Relaxed point defects in YN3Li6 (C2/m)

Each is one defect in a periodic cell, named by the atoms that it adds and removes. Nearby atoms may have rearranged, and its site needn't be the most stable one. Unless it was free, the lattice is the bulk crystal's, which may come from another functional.

Li in place of one N atom (Li49N23Y8, charge -1, atomic moments summing to 1.5 μB), loosely relaxed in r2SCAN:
80
Lattice="7.8344 -5.3619 0.0978 6.3502 1.7873 7.5677 -1.4842 -7.1491 7.4699" pbc="T T T"
Li 3.548 -1.957 0.638
Y 6.335 -5.368 1.451
N 7.478 -7.159 2.223
N 7.491 -3.579 2.24
Li 3.785 -3.635 2.268
Li 8.617 -5.352 2.908
N 4.65 -5.379 3.111
N 4.543 -1.828 3.187
Li 2.551 -1.689 3.197
Li 2.63 -5.383 3.362
Li 6.029 -6.912 3.667
Li 5.999 -3.798 3.684
Li 8.185 -7.443 4.029
Li 8.197 -3.275 4.036
Li 3.846 -7.201 4.302
N 1.747 -3.607 4.411
Li 3.752 -3.495 4.436
N 9.705 -5.379 4.643
Li 3.835 -0.279 4.621
Li 5.452 -8.939 4.984
Li 5.528 -1.821 4.984
Li 5.224 -5.365 5.341
Li 2.441 -1.822 5.443
N 6.73 -7.211 5.524
Li 2.445 -5.441 5.499
Li 10.358 -3.583 5.485
N 6.745 -3.497 5.541
Y 7.934 -5.353 6.04
Y 7.939 -9.041 6.133
Y 7.966 -1.682 6.149
Li 5.214 -10.68 6.657
Li 5.176 -0.032 6.677
Li 5.299 -7.358 6.796
Li 5.232 -3.411 6.772
N 3.986 -8.993 6.932
N 3.95 -5.288 6.856
N 11.734 -3.579 6.934
N 3.896 -1.747 6.903
Li 3.085 -7.129 6.968
Li 10.693 -5.354 7.028
Li 2.967 -3.53 6.953
Li 10.804 -1.826 7.036
Li 0.599 -7.152 8.079
Li 2.083 -5.191 8.129
Li 9.792 -7.129 8.23
N 8.797 -5.353 8.158
Li 9.811 -3.585 8.195
N 8.785 -8.865 8.266
Li 7.572 -7.122 8.325
Li 7.574 -3.593 8.311
N 8.812 -1.86 8.287
Li 7.415 -0.212 8.448
Li 7.434 -10.519 8.459
Y 4.828 -5.346 8.931
Y 4.745 -8.979 9.122
Y 4.71 -1.743 9.085
N 6.016 -7.173 9.506
N 6.013 -3.529 9.484
Li 10.066 -8.911 9.828
Li 10.059 -5.34 9.759
Li 7.496 -8.877 9.88
Li 2.476 -7.148 9.854
Li 7.423 -5.336 9.895
Li 7.476 -1.873 9.873
N 3.157 -5.327 10.513
N 10.849 -7.167 10.692
Li 8.997 -10.885 10.816
Li 8.88 -7.076 10.886
Li 4.449 -6.979 11.035
Li 4.375 -3.684 11
Li 6.644 -7.379 11.34
Li 6.643 -3.374 11.321
N 8.209 -5.338 11.798
N 8.1 -8.886 11.976
Li 10.075 -8.746 12.007
Li 3.658 -5.336 12.596
N 5.098 -7.213 12.798
N 5.106 -3.524 12.766
Li 8.805 -7.014 13.09
Y 6.321 -5.362 13.125

Li in place of one N atom (Li49N23Y8, charge -3, atomic moments summing to 0.5 μB), loosely relaxed in r2SCAN:
80
Lattice="7.8344 -5.3619 0.0978 6.3502 1.7873 7.5677 -1.4842 -7.1491 7.4699" pbc="T T T"
Li 3.434 -1.972 0.834
Y 6.347 -5.351 1.501
N 7.429 -7.192 2.246
N 7.444 -3.528 2.26
Li 3.787 -3.678 2.368
Li 8.684 -5.352 2.938
N 4.666 -5.399 3.138
N 4.563 -1.89 3.187
Li 2.564 -1.685 3.278
Li 2.635 -5.339 3.472
Li 6.017 -6.977 3.66
Li 5.965 -3.683 3.653
Li 8.153 -7.517 4.037
Li 8.185 -3.201 4.046
Li 3.844 -7.265 4.335
N 1.727 -3.604 4.417
Li 3.712 -3.408 4.613
N 9.75 -5.371 4.743
Li 3.865 -0.509 4.786
Li 5.503 -8.947 4.995
Li 5.596 -1.836 4.97
Li 5.22 -5.332 5.194
N 6.824 -7.254 5.525
Li 10.342 -3.535 5.537
N 6.787 -3.437 5.532
Li 2.431 -5.528 5.601
Li 2.26 -1.84 5.553
Y 7.918 -5.326 6.037
Y 7.946 -9.16 6.174
Y 7.967 -1.6 6.213
N 4.106 -9.035 6.711
Li 5.378 -7.321 6.728
Li 5.231 0.088 6.667
N 4.076 -5.262 6.769
Li 5.275 -3.448 6.769
N 3.881 -1.755 6.808
Li 3.234 -7.136 7.016
Li 10.668 -5.35 6.987
Li 2.967 -3.566 7.014
N 11.731 -3.564 6.98
Li 10.811 -1.783 7.086
Li 0.882 -7.124 7.865
N 8.794 -5.358 8.153
Li 9.86 -3.601 8.2
N 8.837 -8.857 8.271
Li 7.605 -7.144 8.276
Li 9.801 -7.124 8.314
Li 2.078 -5.185 8.334
Li 7.62 -3.588 8.31
N 8.876 -1.897 8.303
Li 7.419 -10.775 8.517
Li 7.361 0.091 8.5
Y 4.823 -5.392 8.882
Y 4.703 -8.961 8.992
Y 4.687 -1.739 9.017
N 6.037 -7.223 9.421
N 5.99 -3.511 9.379
Li 7.458 -8.937 9.761
Li 2.454 -7.187 9.835
Li 9.991 -5.315 9.824
Li 7.471 -1.788 9.762
Li 7.444 -5.347 9.852
Li 9.993 -8.911 9.969
N 3.147 -5.316 10.421
N 10.843 -7.144 10.66
Li 9.051 -10.982 10.905
Li 8.823 -7.099 10.925
Li 4.283 -3.66 10.915
Li 4.35 -7.038 10.955
Li 6.587 -3.284 11.224
Li 6.549 -7.51 11.272
N 8.235 -5.325 11.727
N 8.09 -8.836 12.015
Li 10.062 -8.481 12.262
Li 3.581 -5.341 12.439
N 5.081 -3.528 12.637
N 5.035 -7.221 12.702
Y 6.266 -5.361 12.934
Li 8.702 -6.893 13.188
Li 11.63 -9.003 14.182

Li in place of one Y atom (Li49N24Y7, charge -2), loosely relaxed in r2SCAN:
80
Lattice="7.8344 -5.3619 0.0978 6.3502 1.7873 7.5677 -1.4842 -7.1491 7.4699" pbc="T T T"
Y 6.201 -5.38 1.643
N 7.489 -7.173 2.115
N 7.489 -3.579 2.091
Li 3.742 -3.557 2.167
Li 8.974 -5.382 2.252
N 4.631 -1.789 3.103
N 4.536 -5.359 3.173
Li 2.597 -1.828 3.309
Li 6.064 -7.443 3.682
Li 6.032 -3.311 3.656
Li 8.177 -6.705 4.083
Li 8.14 -4.056 4.08
N 9.745 -5.369 4.233
Li 3.871 -7.046 4.33
Li 3.876 -3.664 4.341
Li 3.855 0.019 4.276
N 1.877 -3.606 4.38
Li 5.774 -5.367 4.929
Li 5.263 -8.898 5.398
Li 2.625 -5.36 5.417
Li 5.233 -1.862 5.435
Li 2.477 -1.642 5.397
N 6.68 -7.119 5.524
Li 10.362 -3.741 5.491
N 6.653 -3.604 5.508
Y 7.974 -8.859 5.984
Y 7.957 -1.862 5.969
Li 7.797 -5.372 6.335
Li 5.192 -6.885 6.737
Li 5.067 0.079 6.746
Li 5.152 -10.821 6.781
Li 5.216 -3.883 6.766
N 3.851 -8.954 6.89
N 3.812 -1.725 6.911
Li 2.905 -7.159 7.028
Li 2.909 -3.534 6.961
Li 10.708 -1.801 7.02
N 3.827 -5.361 7.091
Li 10.606 -5.349 7.146
N 11.698 -3.579 7.05
Li 1.929 -8.945 8.023
N 0.982 -7.15 8.033
Li 1.946 -5.343 8.035
Li 9.718 -7.127 8.132
N 8.79 -1.784 8.137
N 8.787 -8.922 8.152
Li 9.727 -3.566 8.156
Li 7.517 -10.626 8.293
Li 7.5 -7.09 8.257
N 8.801 -5.348 8.256
Li 7.509 -3.621 8.259
Li 7.487 -0.117 8.273
Y 4.773 -8.916 8.95
Y 4.753 -1.805 8.969
Y 4.703 -5.378 9.211
N 6.018 -7.163 9.615
N 6.01 -3.575 9.597
Li 2.131 -7.157 9.697
Li 10.121 -5.353 9.747
Li 10.068 -8.937 9.761
Li 7.439 -5.351 9.827
Li 7.332 -8.939 9.994
Li 7.329 -1.737 10.014
N 10.977 -7.142 10.722
N 3.027 -5.294 10.711
Li 8.984 -7.122 10.778
Li 8.907 -3.56 10.789
Li 8.855 -10.693 10.852
Li 4.559 -7.419 11.185
Li 4.469 -3.391 11.181
Li 6.803 -7.082 11.433
Li 6.741 -3.647 11.437
Li 10.124 -8.983 11.941
N 8.178 -8.841 11.921
N 8.154 -5.342 11.947
Li 3.865 -5.366 12.589
Li 8.928 -7.108 12.924
N 5.181 -7.175 13.039
N 5.208 -3.554 13.028
Y 6.463 -5.37 13.534

Y in place of one N atom (Li48N23Y9, charge +2, atomic moments summing to 1.2 μB), loosely relaxed in r2SCAN:
80
Lattice="7.8344 -5.3619 0.0978 6.3502 1.7873 7.5677 -1.4842 -7.1491 7.4699" pbc="T T T"
Li 3.349 -1.719 1.565
Y 6.085 -5.444 1.685
N 7.441 -3.682 1.873
N 7.461 -7.15 2.31
Li 3.723 -3.687 2.29
Li 8.702 -5.378 2.7
N 4.487 -1.837 3.147
N 4.512 -5.294 3.341
Li 2.493 -1.888 3.555
Li 5.824 -3.729 3.681
Li 8.032 -3.339 3.661
Li 6.001 -7.039 3.936
Li 8.234 -7.156 4.128
Li 3.788 -0.147 4.106
Li 3.849 -6.985 4.352
N 1.754 -3.568 4.384
N 9.655 -5.46 4.456
Li 3.755 -3.549 4.452
Li 5.506 -1.837 4.907
Li 5.249 -9.064 5.334
Li 2.622 -5.289 5.308
N 6.648 -3.425 5.427
Li 5.25 -5.24 5.459
Li 10.574 -3.993 5.639
Li 2.549 -1.676 5.625
N 6.756 -7.06 5.725
Y 8.294 -1.942 5.779
Y 7.976 -5.211 6.026
Y 7.924 -8.974 6.058
Li 4.728 -0.159 6.609
N 3.878 -8.991 6.894
Li 5.204 -7.157 6.868
N 3.806 -5.394 6.896
Li 5.26 -3.154 6.864
Li 5.437 -10.876 7.02
Li 3.004 -7.166 6.999
Li 2.916 -3.572 7.042
Li 1.97 -9.048 7.138
N 11.799 -3.716 7.112
Li 11.028 -1.925 7.081
N 3.766 -1.765 7.178
Li 10.612 -5.385 7.488
Li 1.924 -5.374 7.767
N 1.031 -7.292 7.927
Li 9.644 -3.484 8.022
Y 7.268 0.01 7.98
N 8.842 -9.027 8.073
Li 7.354 -6.982 8.109
Li 7.566 -11.006 8.21
Li 9.65 -7.221 8.169
N 8.736 -5.334 8.208
Li 7.458 -3.408 8.333
N 8.771 -1.608 8.295
Y 4.688 -8.973 9.024
Y 4.664 -5.239 8.976
Y 4.533 -1.758 9.321
N 5.846 -7.092 9.38
Li 7.459 -9.065 9.469
Li 2.15 -6.802 9.537
N 5.944 -3.471 9.547
Li 9.838 -9.154 9.776
Li 7.326 -5.267 9.779
Li 9.792 -5.258 9.92
Li 7.285 -1.747 10.056
Li 8.872 -7.157 10.589
N 3.026 -5.378 10.686
Li 8.85 -3.485 10.828
Li 6.755 -7.405 11.023
N 10.786 -7.147 11.031
Li 4.395 -6.95 10.984
Li 8.805 -10.768 11.055
Li 4.39 -3.711 11.239
N 8.049 -8.951 11.415
Li 6.663 -3.471 11.356
N 8.214 -5.245 11.648
Li 10.008 -8.961 11.831
Li 9.239 -7.025 12.599
Li 3.723 -5.289 12.819
N 5.24 -3.689 13.007
Y 6.674 -5.39 13.164

Y in place of one N atom (Li48N23Y9, charge +4), loosely relaxed in r2SCAN:
80
Lattice="7.8344 -5.3619 0.0978 6.3502 1.7873 7.5677 -1.4842 -7.1491 7.4699" pbc="T T T"
Y 6.243 -5.384 1.433
Li 1.224 0.039 1.797
Li 3.861 -3.635 2.121
N 7.623 -7.035 2.247
N 7.59 -3.683 2.187
N 4.715 -5.348 3.143
N 4.615 -1.826 3.129
Li 2.581 -1.911 3.18
Li 5.794 -7.168 3.586
Li 5.842 -3.562 3.594
Li 0.074 -2.681 3.787
Li 8.039 -2.848 3.872
Y 7.818 -5.433 4.148
Li 3.812 0.097 4.249
Li 3.743 -3.606 4.29
N 1.786 -3.605 4.409
Li 3.801 -7.302 4.529
Li 5.193 -5.371 5.127
Li 5.312 -1.723 5.12
Li 5.417 -8.976 5.202
N 6.8 -3.772 5.434
Li 10.412 -3.466 5.414
Li 2.645 -1.913 5.417
N 6.781 -6.985 5.465
Li 2.563 -5.371 5.502
N -1.037 -5.218 5.516
Y 8.037 -8.803 6.211
Y 7.954 -1.876 6.156
Li 5.087 -3.452 6.641
Li 5.065 -0.042 6.645
Li 5.167 -10.681 6.679
Li 5.109 -7.265 6.751
N 3.961 -8.938 6.888
N 4.148 -5.357 6.928
N 11.705 -3.572 6.926
N 3.926 -1.803 6.927
Li 2.917 -7.142 6.994
Li 10.607 -5.367 6.985
Y 6.987 -5.354 7.109
Li 2.987 -3.624 7.096
Li 10.779 -1.771 7.065
N 1.077 -7.147 7.927
Li 9.857 -3.614 8.034
Li 1.992 -8.943 8.065
Li 7.471 -10.665 8.156
Li 9.961 -7.108 8.162
Li 1.91 -5.371 8.151
N 8.86 -1.787 8.232
Li 7.536 -0.047 8.224
N 8.924 -8.933 8.298
N 8.835 -5.364 8.323
Li 7.892 -7.2 8.683
Li 7.848 -3.485 8.697
Y 4.819 -8.945 9.015
Y 4.888 -1.77 9.012
Y 4.679 -5.361 9.176
N 6.096 -7.116 9.474
N 6.107 -3.618 9.536
Li 2.284 -7.205 9.624
Li 7.539 -8.935 9.769
Li 10.25 -8.836 9.806
Li 10.177 -5.364 9.783
Li 7.624 -1.745 9.825
Li 7.352 -5.355 10.088
Li 8.92 -10.519 10.654
N 11.07 -7.128 10.725
N 3.042 -5.35 10.722
Li 9.033 -7.082 10.903
Li 9.079 -3.728 10.912
Li 4.545 -7.186 11.174
Li 4.572 -3.513 11.211
Li 6.797 -7.285 11.443
Li 6.855 -3.454 11.491
N 8.105 -8.868 11.952
Li 10.133 -8.907 11.962
N 8.225 -5.356 11.972
Li 3.762 -5.375 12.691
N 5.219 -7.245 13.029
Li 8.828 -7.159 13.056
Y 6.473 -5.371 13.441

Y in place of one N atom (Li48N23Y9, charge +6), loosely relaxed in r2SCAN:
80
Lattice="7.8344 -5.3619 0.0978 6.3502 1.7873 7.5677 -1.4842 -7.1491 7.4699" pbc="T T T"
Y 6.188 -5.39 1.444
Li 8.896 -5.305 1.773
Li 3.876 -3.751 2.057
N 7.557 -3.681 2.205
N 7.62 -7.007 2.265
Li 2.551 -2.099 2.942
N 4.716 -5.362 3.194
N 4.535 -1.809 3.218
Li 5.773 -7.181 3.595
Li 5.834 -3.575 3.626
Li 0.032 -2.714 3.77
Li 7.996 -2.802 3.865
Y 7.755 -5.441 4.19
Li 3.757 -3.653 4.181
Li 4.082 -0.042 4.265
N 1.782 -3.566 4.39
Li 3.81 -7.284 4.496
Li 5.157 -5.392 5.173
Li 10.701 -3.358 5.223
Li 5.392 -1.788 5.19
Li 5.413 -8.924 5.289
Li 2.837 -2.073 5.307
N 6.781 -3.771 5.442
N 6.734 -6.959 5.472
Li 2.584 -5.353 5.529
N 6.756 -0.122 5.586
N 6.823 -10.551 5.65
Y 8.056 -8.763 6.226
Y 8.007 -1.901 6.172
Li 5.044 -3.465 6.643
Li 5.12 -0.029 6.648
Li 5.193 -10.661 6.709
Li 5.081 -7.258 6.819
N 3.95 -8.947 6.936
N 11.704 -3.609 6.906
N 3.913 -1.785 6.903
Li 2.911 -7.144 7.023
Li 10.693 -5.381 7.022
N 4.13 -5.347 7.015
Li 10.81 -1.786 7.039
Y 6.893 -5.334 7.145
Li 2.977 -3.634 7.145
Li 9.817 -3.635 7.867
Li 1.99 -8.962 8.044
N 1.052 -7.18 7.999
Li 9.91 -7.097 8.036
Li 1.877 -5.387 8.144
Li 7.431 -10.574 8.157
N 8.835 -5.368 8.22
Li 7.545 -0.094 8.246
N 8.89 -8.935 8.327
N 8.847 -1.801 8.271
Li 7.886 -7.164 8.688
Li 7.879 -3.532 8.71
Y 4.873 -1.77 8.982
Y 4.754 -8.929 9.052
Y 4.604 -5.348 9.272
N 6.065 -7.101 9.512
Li 2.239 -7.182 9.645
N 6.101 -3.609 9.573
Li 10.242 -8.732 9.746
Li 10.169 -5.377 9.73
Li 7.438 -8.833 9.757
Li 7.546 -1.867 9.828
Li 7.267 -5.354 10.152
Li 8.863 -10.303 10.471
N 11.083 -7.128 10.739
N 2.869 -5.439 10.793
Li 9.034 -7.061 10.898
Li 9.076 -3.76 10.915
Li 4.704 -7.248 11.207
Li 4.681 -3.338 11.246
Li 6.866 -7.259 11.516
Li 6.891 -3.474 11.554
N 8.134 -8.885 11.934
Li 10.22 -8.799 11.865
N 8.222 -5.358 11.991
Li 3.802 -5.342 12.693
Li 8.866 -7.16 13.066
Y 6.488 -5.366 13.488

Y in place of one N atom (Li48N23Y9, charge -2, atomic moments summing to 1.2 μB), loosely relaxed in r2SCAN:
80
Lattice="7.8344 -5.3619 0.0978 6.3502 1.7873 7.5677 -1.4842 -7.1491 7.4699" pbc="T T T"
Y 6.155 -5.229 1.992
N 7.443 -7.096 2.08
Li 8.936 -5.312 2.069
Li 3.596 -3.41 2.207
N 7.642 -3.498 2.283
N 4.682 -1.855 3.066
Li 2.685 -1.672 3.343
N 4.484 -5.548 3.462
Li 5.895 -7.341 3.741
Li 6.269 -3.072 3.842
Li 8.218 -6.915 3.891
Li 3.892 0.264 3.97
Li 8.324 -3.913 4.086
Li 3.994 -3.717 4.161
N 1.992 -3.535 4.284
N 9.669 -5.425 4.511
Li 3.77 -7.201 4.578
Li 5.478 -5.367 5.2
Li 2.848 -5.257 5.329
Li 4.968 -1.773 5.256
Li 5.285 -9.064 5.39
Li 2.524 -1.963 5.39
N 6.779 -7.212 5.525
N 6.82 -3.696 5.593
Li 10.611 -3.313 5.654
Y 8.055 -9.044 5.841
Li 10.904 -5.358 6.001
Y 8.048 -1.842 6.1
Y 8.039 -5.457 6.207
Li 5.287 -7.119 6.759
Li 5.323 -3.644 6.772
Y 5.487 0.342 6.782
N 3.893 -8.88 6.862
N 4.076 -5.334 6.91
N 3.763 -1.593 6.949
Li 3.04 -7.073 7.05
Li 2.989 -3.571 6.978
Li 10.769 -1.759 7.307
N 11.573 -3.581 7.443
Li 1.952 -8.881 7.949
N 8.9 -8.918 7.951
Li 10.746 -5.303 7.961
Li 9.767 -7.157 8.084
N 1.159 -7.079 8.117
Li 2.084 -5.315 8.142
Li 9.735 -3.524 8.242
N 8.837 -1.798 8.242
N 8.828 -5.373 8.338
Li 7.617 -10.482 8.405
Li 7.569 -7.447 8.355
Li 7.529 -3.503 8.353
Li 7.645 -0.151 8.432
Y 4.836 -9.02 8.913
Y 4.84 -5.379 9.04
Y 4.8 -1.794 9
Li 2.433 -7.161 9.49
Li 10.075 -8.913 9.597
N 6.059 -7.248 9.563
N 6.049 -3.56 9.589
Li 7.5 -5.481 9.754
Li 7.4 -1.824 10.023
Li 9.948 -5.429 10.078
N 2.974 -5.288 10.236
Li 7.153 -8.95 10.341
N 10.974 -7.186 10.723
Li 8.869 -3.618 10.842
Li 8.877 -10.669 10.857
Li 8.954 -7.231 10.898
Li 4.562 -7.545 11.073
Li 4.569 -3.243 11.061
Li 6.748 -6.895 11.435
Li 6.651 -4.021 11.355
Li 10.239 -8.933 11.711
N 8.17 -5.446 11.798
Li 4.098 -5.25 11.91
N 8.275 -8.956 11.99
N 5.148 -3.666 12.854
Li 8.869 -7.246 13.005
Y 6.71 -5.218 13.667
Li 11.538 -9.297 14.247

Y in place of one N atom (Li48N23Y9, charge +3, atomic moments summing to 0.6 μB), loosely relaxed in r2SCAN:
80
Lattice="7.8344 -5.3619 0.0978 6.3502 1.7873 7.5677 -1.4842 -7.1491 7.4699" pbc="T T T"
Y 6.267 -5.37 1.421
Li 1.257 0.124 1.804
N 7.594 -3.653 2.135
Li 3.868 -3.614 2.135
N 7.616 -7.059 2.238
N 4.73 -5.33 3.111
N 4.602 -1.825 3.107
Li 2.573 -1.91 3.179
Li 5.755 -7.157 3.578
Li 5.868 -3.586 3.588
Li -0.061 -2.829 3.745
Li 8.095 -2.958 3.88
Y 7.86 -5.553 4.137
Li 3.778 0.106 4.227
Li 3.731 -3.584 4.313
N 1.769 -3.58 4.396
Li 3.811 -7.351 4.629
Li 5.215 -5.39 5.131
Li 5.297 -1.723 5.089
Li 5.448 -8.937 5.217
N 6.665 -7.072 5.417
N 6.815 -3.782 5.41
Li 2.594 -1.863 5.439
Li 2.555 -5.365 5.485
Li 10.336 -3.5 5.457
N 6.812 -10.554 5.622
Y 7.926 -1.878 6.149
Y 8.063 -8.769 6.212
Li 5.125 -3.501 6.62
Li 5.044 -0.044 6.622
Li 5.172 -10.664 6.681
Li 5.114 -7.232 6.765
N 3.943 -8.934 6.873
N 4.1 -5.348 6.91
N 11.707 -3.567 6.917
N 3.947 -1.815 6.902
Li 2.901 -7.134 6.973
Y 7.196 -5.399 7.012
Li 10.565 -5.36 6.996
Li 2.999 -3.602 7.077
Li 10.766 -1.783 7.065
N 1.074 -7.142 7.9
Li 7.485 -10.639 8.116
Li 2 -8.939 8.058
Li 1.945 -5.358 8.132
Li 9.867 -3.609 8.135
Li 9.945 -7.095 8.182
N 8.85 -1.784 8.225
N 8.919 -8.918 8.312
Li 7.56 -0.021 8.267
N 8.838 -5.341 8.489
Li 7.807 -3.482 8.705
Li 7.881 -7.2 8.755
Y 4.803 -8.949 9.009
Y 4.876 -1.769 8.987
Y 4.747 -5.32 9.135
N 6.086 -7.127 9.486
Li 2.276 -7.191 9.599
N 6.107 -3.552 9.611
Li 7.508 -8.97 9.772
Li 10.276 -8.833 9.81
Li 10.225 -5.375 9.842
Li 7.62 -1.744 9.838
Li 7.383 -5.34 10.103
Li 8.964 -10.493 10.654
N 11.074 -7.127 10.721
N 3.087 -5.346 10.678
Li 9.041 -7.067 10.903
Li 9.108 -3.769 10.876
Li 4.517 -7.148 11.141
Li 4.577 -3.496 11.204
Li 6.765 -7.314 11.429
Li 6.878 -3.454 11.513
N 8.092 -8.876 11.967
Li 10.125 -8.9 12.005
N 8.235 -5.353 12.006
Li 3.755 -5.382 12.675
N 5.199 -7.238 13
Li 8.783 -7.17 13.066
Y 6.462 -5.358 13.432

Y in place of one N atom (Li48N23Y9, charge +5, atomic moments summing to 0.4 μB), loosely relaxed in r2SCAN:
80
Lattice="7.8344 -5.3619 0.0978 6.3502 1.7873 7.5677 -1.4842 -7.1491 7.4699" pbc="T T T"
Y 6.223 -5.376 1.44
Li 1.133 0.043 1.728
Li 3.871 -3.678 2.102
N 7.589 -3.686 2.199
N 7.63 -7.022 2.256
Li 2.554 -1.997 3.064
N 4.721 -5.345 3.165
N 4.582 -1.804 3.157
Li 5.782 -7.167 3.595
Li 5.833 -3.571 3.606
Li 7.882 -8.057 3.88
Li 7.996 -2.805 3.867
Y 7.803 -5.429 4.165
Li 3.892 0.029 4.244
Li 3.749 -3.604 4.256
N 1.783 -3.581 4.404
Li 3.8 -7.314 4.522
Li 5.173 -5.379 5.148
Li 5.343 -1.746 5.148
Li 5.414 -8.955 5.241
Li 10.534 -3.408 5.337
N 6.79 -3.773 5.438
Li 2.703 -1.983 5.384
N 6.765 -6.967 5.466
Li 2.573 -5.359 5.523
N 6.811 -10.565 5.628
Y 8.048 -8.789 6.222
Y 7.985 -1.888 6.166
Li 5.071 -3.454 6.641
Li 5.092 -0.035 6.641
Li 5.18 -10.682 6.684
Li 5.097 -7.259 6.775
N 3.958 -8.942 6.905
N 11.707 -3.592 6.915
N 3.921 -1.79 6.916
Li 2.916 -7.145 6.999
N 4.14 -5.351 6.971
Li 10.647 -5.373 7.015
Y 6.933 -5.346 7.133
Li 2.988 -3.628 7.124
Li 10.796 -1.776 7.064
N 1.065 -7.162 7.966
Li 9.841 -3.619 7.967
Li 1.997 -8.951 8.061
Li 9.942 -7.107 8.12
Li 7.467 -10.626 8.158
Li 1.908 -5.379 8.152
N 8.859 -1.791 8.25
Li 7.554 -0.076 8.245
N 8.913 -8.937 8.311
N 8.839 -5.366 8.266
Li 7.893 -7.186 8.677
Li 7.867 -3.507 8.699
Y 4.796 -8.94 9.022
Y 4.881 -1.783 9.005
Y 4.651 -5.349 9.229
N 6.087 -7.115 9.482
Li 2.289 -7.194 9.611
N 6.112 -3.607 9.553
Li 7.498 -8.887 9.761
Li 10.257 -8.803 9.781
Li 10.165 -5.365 9.773
Li 7.585 -1.812 9.831
Li 7.328 -5.353 10.115
Li 8.881 -10.419 10.555
N 11.076 -7.128 10.731
N 2.963 -5.389 10.738
Li 9.033 -7.093 10.903
Li 9.088 -3.725 10.931
Li 4.587 -7.225 11.183
Li 4.623 -3.429 11.227
Li 6.813 -7.269 11.467
Li 6.873 -3.466 11.519
N 8.113 -8.887 11.942
Li 10.173 -8.873 11.915
N 8.223 -5.358 11.981
Li 3.78 -5.371 12.678
N 5.244 -7.26 13.032
Li 8.838 -7.171 13.061
Y 6.481 -5.366 13.461

Y in place of one Li atom (Li47N24Y9, charge +2), loosely relaxed in r2SCAN:
80
Lattice="7.8344 -5.3619 0.0978 6.3502 1.7873 7.5677 -1.4842 -7.1491 7.4699" pbc="T T T"
Y 6.253 -5.358 1.637
N 7.492 -3.583 2.116
N 7.52 -7.159 2.167
Li 3.738 -3.586 2.171
Li 8.875 -5.408 2.459
Li 2.557 -1.802 3.224
N 4.602 -5.351 3.271
N 4.526 -1.774 3.264
Li 6.064 -7.059 3.819
Li 5.981 -3.607 3.765
Li 8.275 -7.177 4.033
Li 8.224 -3.677 3.974
Li 3.798 -3.585 4.292
Li 3.719 0.017 4.322
Li 3.839 -7.115 4.373
N 1.797 -3.593 4.374
N 9.603 -5.349 4.471
Li 5.385 -8.967 5.276
Li 2.694 -1.804 5.338
Li 5.308 -1.786 5.284
Li 2.646 -5.348 5.357
Li 5.32 -5.315 5.368
Li 10.446 -3.577 5.468
N 6.732 -3.571 5.624
N 6.749 -7.163 5.702
Y 7.992 -1.761 6.006
Y 8.02 -8.963 6.121
Y 8.007 -5.357 6.113
Li 5.18 -10.71 6.84
Li 5.115 -7.206 6.8
Li 5.205 -0.038 6.84
Li 5.222 -3.517 6.881
N 3.881 -8.939 6.981
N 3.866 -5.385 6.968
Li 3.002 -3.592 6.983
N 3.915 -1.786 6.983
Li 2.903 -7.153 7.056
Li 10.824 -5.35 7.088
N 11.713 -3.572 7.067
Li 10.765 -1.796 7.143
Li 9.855 -7.149 7.936
Li 1.908 -8.942 8.017
N 0.955 -7.147 8.048
Li 1.907 -5.36 8.015
Li 7.32 -7.167 8.077
Li 9.742 -3.581 8.103
N 8.795 -1.795 8.157
Li 7.455 -10.898 8.274
N 8.844 -8.852 8.333
N 8.842 -5.447 8.323
Li 7.456 -3.421 8.251
Li 7.492 0.017 8.295
Y 4.684 -8.944 9.126
Y 4.753 -5.427 9.07
Y 4.731 -1.778 9.151
N 6.06 -7.202 9.555
Li 2.211 -7.139 9.646
N 5.991 -3.584 9.565
Li 10.326 -9.136 9.703
Li 10.291 -5.168 9.731
Li 7.255 -9.158 9.753
Li 7.318 -5.119 9.775
Li 7.413 -1.742 9.875
Y 8.712 -7.178 10.368
N 3.105 -5.397 10.691
Li 8.918 -10.652 10.773
Li 8.939 -3.605 10.79
N 10.889 -7.154 10.867
Li 4.291 -7.152 11.205
Li 4.549 -3.698 11.218
Li 6.415 -7.124 11.427
Li 6.755 -3.441 11.424
N 8.189 -8.927 11.845
N 8.171 -5.384 11.808
Li 10.206 -8.989 11.954
Li 3.825 -5.41 12.811
Li 9.051 -7.159 12.971
N 5.188 -7.134 13.018
N 5.234 -3.57 13.067
Y 6.52 -5.366 13.462
